Relaxed structures: Sc3PdGa5

The amount of Pb in Sc3PdGa5 was varied, by putting it in place of one Ga atom (12-fold site) in cells of 27, 18 and 9 atoms. In each cell the atoms and the lattice relaxed.

Sc3PdGa5 (P-62m), relaxed in PBEsol:
{"group": "P-62m", "cell": {"a": 6.586, "c": 4.076}, "sites": [["Ga", "2d", "1/3", "2/3", 0.5], ["Ga", "3g", 0, 0.7543, 0.5], ["Pd", "1a", 0, 0, 0], ["Sc", "3f", 0, 0.4234, 0]]}

Sc3PdGa5 (P-62m), relaxed in HSE06:
{"group": "P-62m", "cell": {"a": 6.636, "c": 4.126}, "sites": [["Ga", "2d", "1/3", "2/3", 0.5], ["Ga", "3g", 0, 0.7554, 0.5], ["Pd", "1a", 0, 0, 0], ["Sc", "3f", 0, 0.4248, 0]]}

Pb substituting for Ga (12-fold site) in Sc3PdGa5 (P-62m), 6.67% Pb, relaxed in r2SCAN:
27
Lattice="3.3664 5.7714 -4.1192 3.3664 -5.7714 -4.1192 -6.7345 0 -4.1207" pbc="T T T"
Ga 0.789 -1.427 -10.28
Ga -1.668 0 -10.315
Ga 0.789 1.427 -10.28
Sc -1.435 -2.42 -8.272
Sc -1.435 2.42 -8.272
Pd -0.03 0 -8.235
Sc 2.747 0 -8.213
Ga -0.119 -3.743 -6.179
Ga -3.321 -1.92 -6.178
Ga 3.374 -1.932 -6.19
Ga 0.851 -1.409 -6.193
Ga -1.637 0 -6.161
Ga 0.851 1.409 -6.193
Ga -3.321 1.92 -6.178
Ga 3.374 1.932 -6.19
Ga -0.119 3.743 -6.179
Sc -3.947 0 -4.15
Pd 0.109 0 -4.153
Sc 1.947 -3.303 -4.109
Sc -1.436 -2.439 -4.1
Pd -6.663 0 -4.08
Sc 2.89 0 -4.121
Sc -1.436 2.439 -4.1
Sc 1.947 3.303 -4.109
Ga 0.924 -1.43 -2.062
Pb -1.707 0 -2.055
Ga 0.924 1.43 -2.062

Pb substituting for Ga (12-fold site) in Sc3PdGa5 (P-62m), 6.67% Pb, relaxed in PBEsol:
27
Lattice="3.3499 5.7394 -4.0791 3.3499 -5.7394 -4.0791 -6.7017 0 -4.0807" pbc="T T T"
Ga 0.785 -1.418 -10.178
Ga 0.785 1.418 -10.178
Sc -1.429 -2.406 -8.193
Pd -0.033 0 -8.155
Sc -1.429 2.406 -8.193
Sc 2.731 0 -8.135
Ga -0.12 -3.72 -6.118
Ga -3.306 -1.908 -6.119
Ga 3.357 -1.922 -6.131
Ga 0.85 -1.4 -6.135
Ga -1.626 0 -6.096
Ga 5.041 0 -6.139
Ga 0.85 1.4 -6.135
Ga -3.306 1.908 -6.119
Ga 3.357 1.922 -6.131
Ga -0.12 3.72 -6.118
Sc 1.939 -3.287 -4.071
Sc -1.43 -2.422 -4.057
Sc -3.927 0 -4.106
Pd 0.111 0 -4.11
Sc 2.878 0 -4.082
Sc -1.43 2.422 -4.057
Sc 1.939 3.287 -4.071
Pd -6.628 0 -4.044
Ga 0.918 -1.421 -2.042
Pb -1.701 0 -2.034
Ga 0.918 1.421 -2.042

Pb substituting for Ga (12-fold site) in Sc3PdGa5 (P-62m), 6.67% Pb, relaxed in HSE06:
27
Lattice="3.3707 5.7838 -4.1301 3.3707 -5.7838 -4.1301 -6.7431 0 -4.1315" pbc="T T T"
Ga 0.788 -1.423 -10.309
Ga -1.663 0 -10.341
Ga 0.788 1.423 -10.309
Sc -1.438 -2.431 -8.292
Pd -0.027 0 -8.257
Sc -1.438 2.431 -8.292
Sc 2.758 0 -8.237
Ga -0.114 -3.757 -6.196
Ga -3.325 -1.925 -6.194
Ga 3.378 -1.935 -6.205
Ga 0.847 -1.407 -6.208
Ga -1.631 0 -6.179
Ga 0.847 1.407 -6.208
Ga -3.325 1.925 -6.194
Ga 3.378 1.935 -6.205
Ga -0.114 3.757 -6.196
Sc -3.948 0 -4.158
Pd 0.103 0 -4.16
Sc 1.947 -3.306 -4.121
Sc -1.44 -2.451 -4.11
Pd -6.678 0 -4.096
Sc 2.898 0 -4.131
Sc -1.44 2.451 -4.11
Sc 1.947 3.306 -4.121
Ga 0.919 -1.428 -2.067
Pb -1.701 0 -2.062
Ga 0.919 1.428 -2.067

Pb substituting for Ga (12-fold site) in Sc3PdGa5 (P-62m), 10% Pb, relaxed in r2SCAN:
{"group": "Amm2", "cell": {"a": 8.238, "b": 11.567, "c": 6.803}, "sites": [["Ga", "2b", 0.5, 0, 0.7548], ["Ga", "4d", 0, 0.1203, 0.1381], ["Ga", "4d", 0, 0.1794, 0.4912], ["Ga", "4e", 0.5, 0.1255, 0.1227], ["Ga", "4e", 0.5, 0.1645, 0.5001], ["Pb", "2a", 0, 0, 0.7462], ["Pd", "4c", 0.2559, 0, 0.0107], ["Sc", "4c", 0.2519, 0, 0.4131], ["Sc", "8f", 0.2555, 0.2115, 0.7869]]}

Pb substituting for Ga (12-fold site) in Sc3PdGa5 (P-62m), 10% Pb, relaxed in PBEsol:
{"group": "Amm2", "cell": {"a": 8.155, "b": 11.5, "c": 6.772}, "sites": [["Ga", "2b", 0.5, 0, 0.7551], ["Ga", "4d", 0, 0.1201, 0.1378], ["Ga", "4d", 0, 0.1795, 0.491], ["Ga", "4e", 0.5, 0.1254, 0.1233], ["Ga", "4e", 0.5, 0.1645, 0.4999], ["Pb", "2a", 0, 0, 0.7458], ["Pd", "4c", 0.2556, 0, 0.0108], ["Sc", "4c", 0.2518, 0, 0.4131], ["Sc", "8f", 0.2555, 0.2112, 0.7869]]}

Pb substituting for Ga (12-fold site) in Sc3PdGa5 (P-62m), 10% Pb, relaxed in HSE06:
{"group": "Amm2", "cell": {"a": 8.261, "b": 11.591, "c": 6.806}, "sites": [["Ga", "2b", 0.5, 0, 0.7559], ["Ga", "4d", 0, 0.1199, 0.1371], ["Ga", "4d", 0, 0.1786, 0.4917], ["Ga", "4e", 0.5, 0.1248, 0.1221], ["Ga", "4e", 0.5, 0.1645, 0.5001], ["Pb", "2a", 0, 0, 0.7474], ["Pd", "4c", 0.2554, 0, 0.0101], ["Sc", "4c", 0.2516, 0, 0.4142], ["Sc", "8f", 0.255, 0.2121, 0.7865]]}

Pb substituting for Ga (12-fold site) in Sc3PdGa5 (P-62m), 20% Pb, relaxed in r2SCAN:
9
Lattice="0 0 4.1395 7.0846 0 0 -3.5423 5.7622 0" pbc="T T T"
Pd 0.191 0 0
Sc 2.87 0 0
Sc 5.523 2.444 0
Sc 1.981 3.318 0
Pb 5.311 0 2.07
Ga 0.99 1.402 2.07
Ga 3.47 2.042 2.07
Ga -0.073 3.72 2.07
Ga -2.552 4.36 2.07

Pb substituting for Ga (12-fold site) in Sc3PdGa5 (P-62m), 20% Pb, relaxed in PBEsol:
9
Lattice="0 0 4.0976 7.039 0 0 -3.5195 5.7305 0" pbc="T T T"
Pd 0.183 0 0
Sc 2.857 0 0
Sc 5.49 2.429 0
Sc 1.97 3.301 0
Pb 5.281 0 2.049
Ga 0.982 1.394 2.049
Ga 3.447 2.03 2.049
Ga -0.073 3.7 2.049
Ga -2.538 4.336 2.049

Pb substituting for Ga (12-fold site) in Sc3PdGa5 (P-62m), 20% Pb, relaxed in HSE06:
9
Lattice="0 0 4.1535 7.0797 0 0 -3.5398 5.7738 0" pbc="T T T"
Pd 0.181 0 0
Sc 2.872 0 0
Sc 5.521 2.456 0
Sc 1.982 3.318 0
Pb 5.315 0 2.077
Ga 0.981 1.399 2.077
Ga 3.473 2.038 2.077
Ga -0.067 3.736 2.077
Ga -2.559 4.375 2.077
